Relaxed structures: R-3m RbSmS2(10-14) on Imma Zn2SnO4(001) [spinel (100)]

2 cells of RbSmS2(10-14) on 2 of Zn2SnO4(001), with [20-2-1] along [110]; the film is strained by +4.9% and −4.5% in the plane and +0.3% along its normal. The learned potential PET-MAD placed the film on the substrate, for up to three pairs of terminations. DFT then relaxed up to 6 Å on each side of the interface, with the rest of the substrate held and the rest of the film rigid, and the same atoms of each slab alone.

The strained slab of R-3m RbSmS2(10-14) alone (12 Rb, 24 S and 12 Sm atoms), relaxed in r2SCAN+rVV10:
48
Lattice="5.9844 6.236 0 -5.9844 6.236 0 0 0 28.8" pbc="T T F"
Rb -1.322 1.481 6.572
Rb -4.314 4.599 6.572
S 1.431 7.391 6.619
S -1.561 10.509 6.619
Sm 1.721 4.648 7.017
S -1.115 4.858 7.037
Sm -1.271 7.766 7.017
S -4.107 7.976 7.037
S 1.682 4.589 9.684
S -1.31 7.707 9.684
Sm -1.145 4.815 9.822
Sm -4.138 7.933 9.822
Rb 1.893 7.983 9.844
Rb -1.099 11.101 9.844
S -0.922 1.983 10.057
S -3.915 5.101 10.057
S -1.072 4.941 12.64
S -4.065 8.059 12.64
Sm -0.831 2.022 12.877
Sm -3.823 5.14 12.877
Rb 2.159 5.142 12.877
Rb -0.833 8.26 12.877
S 2.4 8.461 13.114
S -0.592 11.579 13.114
S -0.84 2.065 15.686
S -3.832 5.183 15.686
Rb -0.601 5.384 15.924
Rb -3.593 8.502 15.924
Sm 2.394 8.5 15.923
Sm -0.599 11.618 15.923
S 2.632 5.585 16.16
S -0.36 8.703 16.16
S 2.467 8.531 18.663
S -0.526 11.649 18.663
Rb -0.32 2.551 18.915
Rb -3.312 5.669 18.915
Sm 2.719 5.717 18.907
Sm -0.273 8.835 18.907
S -0.079 5.978 19.052
S -3.071 9.095 19.052
S 2.693 5.69 21.635
S -0.299 8.808 21.635
Sm -0.115 5.923 21.662
Sm -3.107 9.041 21.662
S 0.222 3.222 22.101
S -2.771 6.34 22.101
Rb 2.93 9.085 22.129
Rb -0.062 12.203 22.129

The interface (96 O, 12 Rb, 24 S, 12 Sm, 24 Sn and 48 Zn atoms), relaxed in r2SCAN+rVV10:
216
Lattice="5.9844 6.236 0 -5.9844 6.236 0 0 0 56" pbc="T T F"
Zn -3.006 4.676 7.114
Zn 2.978 4.676 7.114
O -0.004 0.123 7.363
O -0.002 2.992 7.364
O -0.004 6.359 7.363
O -0.002 9.228 7.364
Zn -1.316 1.558 7.499
Zn 1.309 1.557 7.505
Zn -1.316 7.794 7.499
Zn 1.309 7.793 7.505
O -2.995 6.438 7.553
O 2.989 6.438 7.553
O -2.995 9.149 7.551
O 2.989 9.149 7.551
Zn -0.003 4.676 8.229
Zn -0.003 10.912 8.229
O -4.354 4.675 9.589
O -1.631 4.677 9.592
O 1.63 4.675 9.589
O 4.353 4.677 9.592
Sn -2.993 6.254 9.663
Sn 2.992 6.254 9.663
O -4.377 7.794 9.665
O -1.608 7.794 9.665
O 1.607 7.794 9.665
O 4.376 7.794 9.665
Sn -2.992 9.334 9.662
Sn 2.992 9.334 9.662
Zn 0.001 1.558 10.863
Zn 0.001 7.794 10.863
O -2.993 3.232 11.695
O 2.992 3.232 11.695
O -2.993 6.123 11.695
O 2.992 6.123 11.695
Zn -4.488 4.677 11.789
Zn -1.496 4.677 11.789
Zn 1.496 4.677 11.789
Zn 4.488 4.677 11.789
O 0 3.224 11.916
O 0 6.13 11.916
O 0 9.46 11.916
O 0 12.366 11.916
Zn -2.992 7.795 12.732
Zn 2.992 7.795 12.732
O -1.399 4.677 13.949
O 1.399 4.677 13.949
O -1.399 10.913 13.949
O 1.399 10.913 13.949
Sn 0 0 13.954
O -1.399 1.559 13.96
O 1.399 1.559 13.96
Sn 0 3.118 13.954
Sn 0 6.236 13.954
O -1.399 7.795 13.96
O 1.399 7.795 13.96
Sn 0 9.354 13.954
Zn -2.992 4.677 15.176
Zn 2.992 4.677 15.176
O 0 0.106 15.992
O 0 3.013 15.992
O 0 6.341 15.992
O 0 9.248 15.992
Zn -1.496 1.559 16.119
Zn 1.496 1.559 16.119
Zn -1.496 7.795 16.119
Zn 1.496 7.795 16.119
O -2.992 6.341 16.246
O 2.992 6.341 16.246
O -2.992 9.248 16.246
O 2.992 9.248 16.246
Zn 0 4.677 17.062
Zn 0 10.913 17.062
Sn -2.992 3.118 18.284
Sn 2.992 3.118 18.284
O -4.391 4.677 18.29
O -1.593 4.677 18.29
O 1.593 4.677 18.29
O 4.391 4.677 18.29
Sn -2.992 6.236 18.284
Sn 2.992 6.236 18.284
O -4.391 7.795 18.278
O -1.593 7.795 18.278
O 1.593 7.795 18.278
O 4.391 7.795 18.278
Zn 0 1.559 19.506
Zn 0 7.795 19.506
O -2.992 3.224 20.322
O 2.992 3.224 20.322
O -2.992 6.13 20.322
O 2.992 6.13 20.322
Zn -4.488 4.677 20.449
Zn -1.496 4.677 20.449
Zn 1.496 4.677 20.449
Zn 4.488 4.677 20.449
O 0 3.224 20.576
O 0 6.13 20.576
O 0 9.46 20.576
O 0 12.366 20.576
Zn -2.992 7.795 21.392
Zn 2.992 7.795 21.392
Sn 0 0 22.614
O -1.399 1.559 22.62
O 1.399 1.559 22.62
Sn 0 3.118 22.614
O -1.399 4.677 22.608
O 1.399 4.677 22.608
Sn 0 6.236 22.614
O -1.399 7.795 22.62
O 1.399 7.795 22.62
Sn 0 9.354 22.614
O -1.399 10.913 22.608
O 1.399 10.913 22.608
Zn -2.992 4.677 23.836
Zn 2.992 4.677 23.836
O 0 0.106 24.652
O 0 3.013 24.652
O 0 6.341 24.652
O 0 9.248 24.652
Zn -1.496 1.559 24.779
Zn 1.496 1.559 24.779
Zn -1.496 7.795 24.779
Zn 1.496 7.795 24.779
O -2.992 6.341 24.906
O 2.992 6.341 24.906
O -2.992 9.248 24.906
O 2.992 9.248 24.906
Zn 0 4.677 25.722
Zn 0 10.913 25.722
Sn 2.963 3.12 26.94
O -4.384 4.693 26.938
O 4.379 4.668 26.943
Sn -2.949 6.219 26.935
Sn 3.022 6.247 26.931
O -4.372 7.768 26.922
O -1.602 7.802 26.924
O 1.598 7.786 26.924
O 4.392 7.816 26.918
Sn 2.973 9.358 26.946
O -1.582 4.646 26.958
O 1.595 4.707 26.956
Zn 0.009 1.546 28.116
Zn -0.006 7.765 28.123
O -3.009 3.23 28.992
O 2.982 3.209 28.971
O -2.989 6.086 28.971
O 2.998 6.191 28.968
Zn 4.429 4.62 29.105
Zn -4.524 4.804 29.077
Zn 1.457 4.859 29.072
O 0.09 9.491 29.093
O 0.144 3.18 29.19
Zn -1.478 4.518 29.189
O -0.168 6.139 29.233
O 5.865 6.137 29.193
Zn -2.915 7.756 29.972
Zn 2.983 7.832 30.091
O 1.415 4.922 31.13
Sn 0.129 9.353 31.082
Sn 0.517 3.091 31.177
Sn 5.684 6.243 31.217
O -4.529 7.482 31.225
O -1.371 7.918 31.214
O -1.384 10.752 31.22
O -1.365 1.728 31.341
Sn -0.197 6.216 31.296
O 1.332 7.751 31.287
O -1.187 4.343 31.352
O 1.255 11.071 31.402
Sm -3.977 6.218 33.416
Sm -1.517 3.143 33.492
S 1.257 2.96 33.599
Rb 2.137 6.202 33.624
S -1.141 6.079 33.697
S 5.236 6.399 33.857
Rb -1.542 9.431 33.915
S 1.804 9.633 33.99
S -4.014 6.352 36.326
S -1.165 3.182 36.361
Sm 5.166 6.617 36.7
Sm 2.088 9.73 36.714
Rb 2.022 3.497 36.753
Rb -0.835 6.561 36.801
S 2.357 6.827 36.95
S -0.721 10.002 36.993
S 5.16 6.694 39.514
S 2.168 9.812 39.514
Rb -0.585 3.778 39.752
Rb -3.577 6.896 39.752
Sm 2.409 6.894 39.751
Sm -0.583 10.011 39.751
S 2.648 3.978 39.988
S -0.344 7.096 39.988
S 2.4 6.936 42.56
S -0.592 10.054 42.56
Rb -0.353 0.902 42.798
Rb -3.345 4.02 42.798
Sm 2.642 4.017 42.797
Sm -0.351 7.135 42.797
S -0.112 4.22 43.034
S -3.104 7.338 43.034
S 2.715 4.048 45.537
S -0.278 7.166 45.537
Sm -0.025 4.353 45.781
Rb 2.92 7.423 45.79
Sm -3.018 7.471 45.781
Rb -0.072 10.54 45.79
S 0.169 1.495 45.926
S -2.823 4.613 45.926
Sm 0.133 1.44 48.536
S -0.051 4.326 48.509
Sm -2.859 4.558 48.536
S -3.043 7.444 48.509
Rb 3.178 4.602 49.003
Rb 0.185 7.72 49.003
S 3.462 8.094 48.975
S 0.469 11.212 48.975
